Relaxed structures from a DFT study of one Al atom on free-standing monolayer 1H-MoS2 with a vacancy of one Mo and three of its S neighbours (cut from the upper face)

They can include metastable forms and reference structures, such as a clean host or a free molecule. Learned potentials proposed many of the starting structures, and made any amorphous part.

A slab (AlMo26S51, net moment 1 μB), relaxed in r2SCAN+rVV10:
78
Lattice="14.2758 8.2421 0 -14.2758 8.2421 0 0 0 17" pbc="T T F"
S 11.109 10.055 6.441
S -3.221 12.754 6.428
S 1.633 4.543 6.511
S -4.758 4.568 6.544
S -1.593 4.569 6.468
S 4.76 4.583 6.538
S 7.905 4.569 6.499
S -6.346 7.309 6.543
S -3.169 7.321 6.523
S 0.015 7.317 6.522
S 3.184 7.335 6.535
S 6.346 7.342 6.53
S 9.495 7.343 6.457
S -11.085 10.032 6.518
S -4.759 10.045 6.519
S -7.926 10.068 6.533
S -1.566 10.07 6.508
S 1.595 10.085 6.532
S 4.774 10.088 6.546
S 7.941 10.092 6.541
S 0.101 12.867 6.489
S 3.197 12.865 6.535
S -1.496 15.553 6.545
S -7.935 4.593 6.569
S -9.554 7.331 6.559
S 0.065 1.468 7.083
Mo 11.129 8.186 7.934
Mo -1.664 13.722 7.887
Mo -1.575 2.743 7.957
Mo 9.515 5.499 8.019
Mo -4.717 2.722 8.078
Mo 1.654 2.764 8.067
Mo -9.53 5.518 8.12
Mo -6.333 5.489 8.111
Mo -3.154 5.487 8.078
Mo 0.013 5.455 8.056
Mo 3.181 5.506 8.098
Mo 6.351 5.502 8.077
Mo -7.924 8.243 8.094
Mo -4.752 8.228 8.089
Mo -1.578 8.238 8.073
Mo 1.594 8.246 8.084
Mo 7.95 8.246 8.078
Mo -11.108 8.286 8.122
Mo 4.767 8.251 8.096
Mo -9.503 10.993 8.094
Mo -6.333 10.989 8.073
Mo -3.161 10.973 8.057
Mo -0.008 11.015 8.062
Mo 3.18 11.003 8.089
Mo 6.358 10.995 8.112
Mo 1.631 13.745 8.112
S 1.198 15.782 9.048
S -1.551 4.497 9.592
S -4.718 4.551 9.642
S 1.573 4.562 9.64
S 4.775 4.588 9.645
S 7.953 4.593 9.611
S -3.153 7.313 9.638
S 0.004 7.296 9.616
S 6.369 7.331 9.64
S 9.602 7.318 9.58
S 11.263 9.952 9.558
S -7.909 10.083 9.64
S -4.741 10.075 9.628
S -1.572 10.079 9.624
S 1.568 10.094 9.627
S 7.974 10.067 9.644
S -3.173 12.872 9.572
S -0.094 12.961 9.593
S 3.151 1.856 9.672
S -7.927 4.588 9.669
S -6.336 7.326 9.659
S 3.175 7.338 9.651
S -9.551 7.383 9.663
S 4.761 10.08 9.657
S 3.138 12.832 9.667
Al -1.767 14.702 10.572

A slab (AlMo26S51, net moment 1 μB), relaxed in r2SCAN+rVV10:
78
Lattice="14.2758 8.2421 0 -14.2758 8.2421 0 0 0 17" pbc="T T F"
S -3.218 12.795 6.538
S -3.179 1.843 6.553
S -1.61 4.613 6.573
S 1.623 4.582 6.615
S 7.898 4.597 6.614
S 0.002 7.35 6.627
S -3.19 7.355 6.634
S 3.18 7.362 6.645
S 6.34 7.369 6.645
S 9.488 7.371 6.567
S -11.1 10.062 6.633
S -4.78 10.079 6.63
S -1.582 10.097 6.616
S 1.59 10.104 6.635
S 0.075 12.867 6.573
S 3.181 12.889 6.638
S -1.515 15.582 6.628
S -7.953 4.624 6.685
S -4.777 4.601 6.658
S 4.752 4.609 6.652
S -6.368 7.344 6.661
S -9.58 7.364 6.674
S -7.945 10.096 6.651
S 4.767 10.115 6.657
S 7.931 10.122 6.655
S 0.048 1.521 7.151
Mo 11.127 8.209 8.039
Mo -1.637 13.747 7.997
Mo -1.582 2.789 8.058
Mo 9.516 5.527 8.129
Mo -4.727 2.755 8.191
Mo 1.632 2.801 8.166
Mo 4.755 2.78 8.21
Mo -6.351 5.522 8.227
Mo -3.171 5.521 8.189
Mo 0.001 5.491 8.161
Mo 3.171 5.535 8.209
Mo 6.344 5.53 8.192
Mo -9.556 5.55 8.232
Mo -11.135 8.316 8.233
Mo -7.949 8.273 8.213
Mo -4.769 8.266 8.203
Mo -1.593 8.268 8.18
Mo 1.584 8.272 8.191
Mo 4.76 8.28 8.209
Mo 7.947 8.274 8.191
Mo -6.348 11.018 8.189
Mo -3.181 11.013 8.163
Mo -0.012 11.035 8.164
Mo 3.168 11.029 8.195
Mo 6.346 11.024 8.225
Mo 1.582 13.757 8.189
S 1.108 15.819 9.09
S -3.012 1.741 9.662
S -1.563 4.536 9.7
S 1.557 4.594 9.746
S 7.954 4.624 9.724
S -3.167 7.348 9.748
S -0.009 7.329 9.723
S 9.605 7.342 9.685
S -4.752 10.114 9.743
S -1.59 10.113 9.724
S 1.561 10.116 9.733
S -3.157 12.906 9.664
S -0.09 12.964 9.714
S 3.121 1.888 9.781
S -7.95 4.62 9.781
S -4.733 4.585 9.755
S 4.764 4.619 9.76
S -9.583 7.411 9.778
S -6.354 7.36 9.774
S 3.166 7.365 9.761
S 6.364 7.36 9.754
S -7.927 10.113 9.758
S 4.748 10.111 9.769
S 7.966 10.096 9.757
S 3.101 12.868 9.763
Al -1.002 15.235 10.462

A slab (AlMo26S51, net moment 1 μB), relaxed in r2SCAN+rVV10:
78
Lattice="14.2758 8.2421 0 -14.2758 8.2421 0 0 0 17" pbc="T T F"
S -3.224 1.863 6.864
S -1.613 4.588 6.911
S 1.65 4.592 6.943
S 9.496 7.347 6.91
S -3.151 12.761 6.943
S -7.96 4.598 7.028
S -4.788 4.585 6.997
S 4.783 4.593 6.994
S -9.567 7.339 7.017
S -6.366 7.323 7.016
S -3.189 7.318 6.993
S 0.007 7.32 6.983
S 3.19 7.342 7.001
S 6.344 7.348 6.992
S -1.585 10.048 6.995
S -11.05 10.06 6.951
S -7.92 10.072 7.004
S -4.762 10.053 7.001
S 1.595 10.068 7.005
S 4.752 10.097 7.016
S 7.912 10.099 6.997
S -6.334 12.82 6.983
S 0.041 12.787 6.953
S 3.137 12.863 7.019
S 0.083 1.741 7.102
S -1.462 15.545 7.109
Al -13.588 7.854 7.709
Mo -1.613 2.739 8.377
Mo 11.098 8.272 8.376
Mo -4.747 2.742 8.53
Mo 1.656 2.792 8.462
Mo -3.169 5.477 8.535
Mo 0.009 5.452 8.502
Mo 6.366 5.515 8.544
Mo -1.591 8.216 8.544
Mo 7.948 8.251 8.534
Mo -1.589 13.655 8.464
Mo -4.716 13.753 8.502
Mo 4.779 2.767 8.552
Mo -9.559 5.521 8.577
Mo -6.356 5.496 8.572
Mo 3.188 5.507 8.552
Mo -7.948 8.246 8.572
Mo -4.765 8.23 8.565
Mo 1.592 8.232 8.553
Mo -11.101 8.33 8.564
Mo 4.767 8.257 8.565
Mo -6.332 10.992 8.553
Mo -3.174 10.972 8.553
Mo -0.006 10.966 8.553
Mo 3.162 11.006 8.573
Mo 6.339 11.001 8.572
Mo 1.511 13.697 8.567
S -13.023 7.524 9.895
S -3.03 1.751 10.002
S -1.554 4.474 10.027
S 9.625 7.353 10.026
S 3.135 1.897 10.11
S 1.57 4.55 10.074
S -7.954 4.594 10.126
S -4.743 4.559 10.102
S 4.785 4.6 10.105
S 7.976 4.609 10.08
S -6.356 7.327 10.128
S -3.168 7.294 10.106
S -0.002 7.275 10.081
S 3.179 7.327 10.116
S 6.376 7.342 10.106
S -9.568 7.353 10.136
S -1.589 10.043 10.106
S -7.923 10.087 10.115
S -4.755 10.07 10.116
S 1.58 10.063 10.115
S 4.753 10.086 10.128
S 7.957 10.073 10.101
S -0.074 12.824 10.111
S -3.156 12.851 10.074
S 3.126 12.856 10.136

A slab (AlMo26S51, net moment 1 μB), relaxed in r2SCAN+rVV10:
78
Lattice="14.2758 8.2421 0 -14.2758 8.2421 0 0 0 17" pbc="T T F"
Al -1.232 0.874 6.187
S -3.148 1.846 7.546
S -1.605 4.604 7.622
S 1.626 4.576 7.647
S 9.464 7.328 7.578
S -3.162 12.757 7.607
S 0.05 12.806 7.627
S -7.963 4.603 7.716
S -4.782 4.587 7.695
S 4.761 4.583 7.681
S -9.578 7.337 7.705
S -6.363 7.32 7.697
S -3.188 7.326 7.683
S 0.003 7.325 7.676
S 3.181 7.335 7.682
S 6.332 7.338 7.669
S -11.085 10.043 7.653
S -7.929 10.067 7.683
S -4.766 10.052 7.677
S -1.583 10.055 7.672
S 1.596 10.065 7.677
S 4.761 10.088 7.689
S 7.921 10.102 7.681
S -6.358 12.807 7.651
S 3.154 12.856 7.686
S -1.464 15.557 7.779
S 0.052 1.552 8.159
Mo 11.075 8.195 9.046
Mo -1.572 2.805 9.128
Mo -1.611 13.68 9.118
Mo -4.735 2.736 9.216
Mo 1.657 2.797 9.195
Mo 4.767 2.751 9.235
Mo -3.172 5.495 9.236
Mo 0.006 5.472 9.208
Mo 3.178 5.508 9.241
Mo 6.353 5.504 9.221
Mo -7.944 8.245 9.246
Mo -4.768 8.237 9.248
Mo -1.591 8.233 9.232
Mo 1.591 8.24 9.236
Mo 7.937 8.245 9.209
Mo 4.763 8.252 9.242
Mo -6.34 10.988 9.228
Mo -3.177 10.979 9.223
Mo 0.001 10.982 9.217
Mo 3.169 10.995 9.236
Mo -4.738 13.739 9.163
Mo 1.551 13.722 9.237
Mo -6.357 5.498 9.26
Mo -11.131 8.296 9.261
Mo 6.34 10.999 9.252
Mo 4.707 13.764 9.262
S 1.129 15.797 10.075
S 9.603 7.322 10.709
S 11.252 9.955 10.675
S -3.163 12.867 10.738
S 3.13 1.862 10.808
S -4.745 4.55 10.789
S -1.559 4.532 10.767
S 1.569 4.572 10.787
S 4.776 4.587 10.788
S 7.964 4.6 10.754
S -6.359 7.329 10.813
S -3.173 7.318 10.798
S -0.001 7.303 10.774
S 3.177 7.332 10.8
S 6.369 7.333 10.783
S -9.585 7.383 10.808
S -7.925 10.085 10.791
S -4.756 10.081 10.794
S -1.582 10.072 10.781
S 1.577 10.076 10.786
S 4.755 10.082 10.804
S 7.964 10.069 10.778
S 3.089 12.84 10.803
S 6.316 12.835 10.811
S -0.077 12.87 10.758

A slab (AlMo26S51, net moment 1 μB), relaxed in r2SCAN+rVV10:
78
Lattice="14.2758 8.2421 0 -14.2758 8.2421 0 0 0 17" pbc="T T F"
S 0.084 1.894 6.824
S -3.191 1.842 6.968
S -1.602 4.593 6.963
S 1.63 4.597 6.985
S 4.777 4.584 7.048
S 0.002 7.332 7.032
S 9.54 7.338 6.995
S -11.078 10.053 7.006
S -3.147 12.778 7.019
S 0.028 12.779 7.021
S -1.465 15.497 7.033
S -4.781 4.578 7.054
S -9.582 7.333 7.051
S -6.364 7.321 7.065
S -3.189 7.318 7.051
S 3.193 7.327 7.054
S 6.361 7.335 7.057
S -7.921 10.074 7.053
S -4.758 10.059 7.063
S -1.592 10.053 7.055
S 1.593 10.055 7.05
S 4.762 10.079 7.064
S 7.926 10.084 7.06
S -6.329 12.82 7.052
S 6.31 12.836 7.082
S 3.139 12.853 7.051
Al -0.316 0.383 8.406
Mo -1.548 2.751 8.457
Mo 1.59 2.781 8.493
Mo 0.003 5.466 8.546
Mo 11.146 8.243 8.494
Mo -1.583 13.664 8.55
Mo -4.742 2.741 8.592
Mo 4.761 2.752 8.593
Mo -6.36 5.495 8.624
Mo -3.166 5.473 8.588
Mo 3.177 5.488 8.599
Mo 6.361 5.5 8.606
Mo -7.959 8.244 8.606
Mo -4.767 8.23 8.62
Mo -1.591 8.221 8.602
Mo 1.594 8.226 8.604
Mo 4.77 8.243 8.618
Mo 7.965 8.242 8.601
Mo -11.144 8.29 8.595
Mo -6.336 10.987 8.614
Mo -3.172 10.979 8.619
Mo 0 10.958 8.605
Mo 3.164 10.994 8.605
Mo 6.339 10.993 8.626
Mo 1.524 13.699 8.603
Mo -4.713 13.751 8.578
Mo 4.697 13.766 8.619
S 1.187 15.754 9.704
S -3.038 1.783 10.076
S 3.078 1.872 10.12
S -1.534 4.486 10.097
S 1.542 4.53 10.114
S 7.967 4.598 10.148
S 0 7.28 10.135
S 9.635 7.345 10.117
S -4.744 4.562 10.159
S 4.767 4.574 10.159
S -6.37 7.327 10.174
S -3.167 7.292 10.161
S 3.176 7.309 10.165
S 6.378 7.33 10.164
S -9.609 7.39 10.158
S -1.583 10.045 10.167
S -7.942 10.079 10.16
S -4.758 10.067 10.176
S 1.587 10.054 10.16
S 4.75 10.078 10.175
S 7.959 10.07 10.163
S -0.057 12.822 10.158
S 3.085 12.843 10.165
S 6.308 12.838 10.173
S -3.155 12.852 10.152

A slab (AlMo26S51, net moment 1 μB), relaxed in r2SCAN+rVV10:
78
Lattice="14.2758 8.2421 0 -14.2758 8.2421 0 0 0 17" pbc="T T F"
S 0.045 1.863 6.854
S -1.612 4.595 6.907
S 1.638 4.581 6.918
S 9.505 7.343 6.941
S 11.067 10.091 6.899
S -4.786 4.572 7.012
S 4.78 4.575 6.989
S -9.577 7.316 7.016
S -6.37 7.314 7.031
S -3.192 7.317 6.999
S 0.005 7.329 6.973
S 3.191 7.334 6.993
S 6.347 7.339 7.004
S -11.065 10.027 6.951
S -7.919 10.058 7.007
S -4.761 10.052 7.012
S -1.586 10.06 6.998
S 1.596 10.073 6.993
S 4.754 10.098 7.022
S 7.917 10.088 7.021
S -6.332 12.815 6.997
S -3.145 12.774 6.963
S 0.063 12.819 6.977
S 6.315 12.836 7.048
S 3.151 12.888 7.017
S -1.436 15.568 7.168
Al -13.752 8.198 7.94
Mo -1.579 2.75 8.38
Mo 1.621 2.76 8.433
Mo 11.1 8.246 8.422
Mo -3.163 5.472 8.539
Mo 0.011 5.454 8.484
Mo 3.178 5.488 8.534
Mo 6.356 5.5 8.549
Mo -1.588 8.222 8.542
Mo 1.592 8.233 8.543
Mo -11.151 8.253 8.544
Mo -9.51 10.984 8.542
Mo 0.008 10.973 8.548
Mo 9.536 10.975 8.55
Mo -4.718 13.748 8.525
Mo -1.58 13.659 8.489
Mo -9.564 5.523 8.597
Mo -6.355 5.49 8.589
Mo -7.963 8.238 8.579
Mo -4.766 8.227 8.574
Mo 4.759 8.249 8.566
Mo 7.945 8.24 8.558
Mo -6.337 10.983 8.562
Mo -3.172 10.977 8.563
Mo 3.153 11.016 8.564
Mo 6.337 10.996 8.588
Mo 1.55 13.774 8.556
S -3.01 1.755 10.013
S -1.535 4.48 10.03
S 1.558 4.517 10.047
S 1.219 15.739 9.974
S 3.102 1.847 10.069
S -4.733 4.556 10.115
S 4.762 4.575 10.097
S 7.963 4.598 10.092
S -6.363 7.326 10.137
S -3.16 7.294 10.108
S 0.004 7.274 10.071
S 3.167 7.309 10.105
S 6.358 7.328 10.114
S 9.61 7.34 10.064
S -9.604 7.367 10.146
S -1.577 10.05 10.105
S -7.94 10.08 10.117
S -4.755 10.067 10.125
S 1.58 10.061 10.107
S 4.737 10.083 10.128
S 7.957 10.066 10.12
S -3.151 12.848 10.096
S -0.039 12.837 10.098
S 6.321 12.83 10.145
S 3.086 12.867 10.13

A slab (AlMo26S51, net moment 1 μB), relaxed in r2SCAN+rVV10:
78
Lattice="14.2758 8.2421 0 -14.2758 8.2421 0 0 0 17" pbc="T T F"
S 0.035 2.064 6.729
S -1.763 15.424 6.743
S -3.238 1.869 6.976
S 3.239 1.869 7.025
S -1.619 4.633 7.021
S 1.639 4.64 7.037
S 9.457 7.329 7.024
S -3.198 12.745 7.039
S 0.001 12.743 7.026
S -7.936 4.581 7.146
S -4.776 4.593 7.118
S 4.782 4.582 7.137
S -9.473 7.349 7.085
S -3.176 7.336 7.143
S 0.008 7.348 7.123
S 6.336 7.324 7.145
S -1.578 10.052 7.137
S 7.911 10.081 7.119
S -6.359 12.804 7.124
S 3.175 12.769 7.085
S -6.327 7.327 7.153
S 3.188 7.336 7.151
S -7.91 10.075 7.154
S -4.761 10.055 7.151
S 1.595 10.054 7.155
S 4.767 10.057 7.153
S -12.877 7.433 7.586
Al -0.508 0.305 7.965
Mo -1.571 2.751 8.456
Mo 1.585 2.77 8.471
Mo 11.109 8.23 8.46
Mo -1.605 13.722 8.475
Mo -4.747 2.741 8.637
Mo 0.002 5.466 8.613
Mo -11.024 8.298 8.583
Mo 1.577 13.638 8.583
Mo -4.731 13.75 8.615
Mo 4.753 2.751 8.682
Mo -9.554 5.515 8.668
Mo -6.341 5.494 8.7
Mo -3.165 5.479 8.665
Mo 3.177 5.488 8.68
Mo 6.358 5.495 8.698
Mo -7.916 8.235 8.706
Mo -4.749 8.236 8.717
Mo -1.581 8.23 8.697
Mo 1.591 8.229 8.705
Mo 4.768 8.236 8.717
Mo 7.949 8.243 8.667
Mo -6.332 10.992 8.705
Mo -3.165 10.988 8.681
Mo -0.006 10.99 8.682
Mo 3.186 10.979 8.707
Mo 6.347 10.985 8.7
S -3.03 1.751 10.078
S 3.014 1.804 10.15
S -1.535 4.451 10.141
S 9.654 7.347 10.143
S -4.733 4.545 10.23
S 1.54 4.478 10.15
S -7.958 4.595 10.235
S 4.756 4.571 10.246
S 7.983 4.608 10.228
S -9.572 7.348 10.224
S 0 7.266 10.227
S -1.581 10.078 10.247
S 7.974 10.069 10.23
S -3.108 12.908 10.153
S 3.126 12.857 10.224
S -0.053 12.969 10.152
S -6.339 7.318 10.27
S -3.152 7.289 10.254
S 3.171 7.3 10.263
S 6.387 7.326 10.255
S -7.94 10.078 10.251
S -4.738 10.087 10.263
S 1.578 10.078 10.252
S 4.769 10.072 10.271

A slab (AlMo26S51, net moment 1 μB), relaxed in r2SCAN+rVV10:
78
Lattice="14.2758 8.2421 0 -14.2758 8.2421 0 0 0 17" pbc="T T F"
S -1.598 15.464 6.824
S -3.191 1.842 6.968
S 0.122 1.763 7.033
S -1.585 4.554 6.994
S 1.636 4.578 7.018
S 9.496 7.332 6.961
S -11.053 10.071 7.02
S -7.911 10.077 7.05
S -1.582 10.054 7.048
S -6.349 12.815 7.031
S -3.167 12.773 6.984
S 0.03 12.809 7.005
S -7.961 4.602 7.082
S -4.77 4.578 7.06
S 4.774 4.595 7.055
S -9.56 7.339 7.051
S -6.347 7.321 7.064
S -3.172 7.308 7.057
S 0.009 7.313 7.052
S 3.185 7.333 7.063
S 6.343 7.344 7.051
S -4.75 10.055 7.054
S 1.591 10.064 7.053
S 4.754 10.092 7.065
S 7.92 10.093 7.054
S 3.134 12.874 7.051
Al 13.786 8.325 8.405
Mo -1.566 2.711 8.493
Mo 1.651 2.781 8.549
Mo 11.119 8.207 8.455
Mo -4.733 13.748 8.544
Mo -1.614 13.716 8.492
Mo 4.786 2.763 8.605
Mo 0.011 5.448 8.578
Mo -9.573 5.533 8.619
Mo -6.351 5.498 8.626
Mo -3.155 5.464 8.601
Mo 3.181 5.499 8.618
Mo 6.36 5.509 8.601
Mo -7.939 8.247 8.605
Mo -4.754 8.231 8.618
Mo -1.583 8.225 8.606
Mo 1.592 8.235 8.614
Mo 7.952 8.247 8.587
Mo -11.101 8.315 8.602
Mo 4.764 8.255 8.62
Mo -6.327 10.991 8.603
Mo -3.164 10.988 8.598
Mo -0.003 10.984 8.593
Mo 3.157 11.013 8.606
Mo 6.337 11.002 8.624
Mo 9.531 10.977 8.592
Mo 1.524 13.748 8.594
S -13.049 7.58 9.702
S -1.543 4.468 10.117
S 7.971 4.602 10.134
S 0.001 7.285 10.148
S 9.624 7.327 10.095
S 11.213 9.98 10.075
S -3.153 12.884 10.114
S -0.083 12.882 10.12
S 3.144 1.881 10.158
S 1.568 4.548 10.152
S -7.965 4.602 10.174
S -4.742 4.556 10.163
S 4.785 4.59 10.167
S -6.353 7.331 10.175
S -3.159 7.296 10.164
S 3.179 7.329 10.176
S 6.377 7.339 10.16
S -9.579 7.391 10.165
S -7.913 10.083 10.16
S -4.742 10.079 10.165
S -1.578 10.068 10.159
S 1.576 10.081 10.16
S 4.745 10.095 10.174
S 7.953 10.069 10.159
S 3.071 12.868 10.158
